Relaxed point defects in YCuO2 (P63/mmc)

Each is one defect in a periodic cell, named by the atoms that it adds and removes. Nearby atoms may have rearranged, and its site needn't be the most stable one. Unless it was free, the lattice is the bulk crystal's, which may come from another functional.

One interstitial He atom (Cu6HeO12Y6), relaxed in r2SCAN with the lattice free:
25
Lattice="-5.3098 -3.0656 0 5.3098 -3.0656 0 0 0 11.3376" pbc="T T T"
O -0.021 -4.076 1.018
O -1.749 -1.011 1.018
O 1.77 -1.047 1.018
Cu -0.222 -3.96 2.827
He -3.54 -2.045 2.827
Cu 1.77 -1.279 2.827
Cu -1.548 -0.895 2.827
O -0.021 -4.076 4.636
O -1.749 -1.011 4.636
O 1.77 -1.047 4.636
Y -1.769 -3.067 5.665
Y 1.77 -3.065 5.665
Y -0.001 -0.002 5.665
O -3.54 -2.045 6.682
O 0 -2.045 6.688
O 3.54 -2.045 6.688
Cu -3.54 -2.045 8.496
Cu 0 -2.045 8.496
Cu 3.54 -2.045 8.496
O -3.54 -2.045 10.309
O 0 -2.045 10.303
O 3.54 -2.045 10.303
Y -1.769 -3.067 11.326
Y 1.77 -3.065 11.326
Y -0.001 -0.002 11.326
